Relaxed crystal structures

MgSn(AsO4)2 (C2/m), relaxed in HSE06:
{"group": "C2/m", "cell": {"a": 8.208, "b": 5.488, "c": 6.632, "beta": 91.54}, "sites": [["Mg", "2a", 0, 0, 0], ["Sn", "2c", 0, 0, 0.5], ["As", "4i", 0.3472, 0, 0.2534], ["O", "4i", 0.2377, 0, 0.045], ["O", "4i", 0.2425, 0, 0.4679], ["O", "8j", 0.0287, 0.2482, 0.737]]}

Ti2SnO6 (P-31m), relaxed in HSE06:
{"group": "P-31m", "cell": {"a": 4.997, "c": 4.44}, "sites": [["Ti", "2c", "1/3", "2/3", 0], ["Sn", "1b", 0, 0, 0.5], ["O", "6k", 0.3437, 0, 0.2345]]}

SnGeO4 (I41md), relaxed in HSE06:
{"group": "I4_1md", "cell": {"a": 6.503, "c": 6.051}, "sites": [["Sn", "4a", 0, 0, 0], ["Ge", "4a", 0, 0, 0.5029], ["O", "8b", 0, 0.31, 0.983], ["O", "8b", 0, 0.306, 0.5173]]}
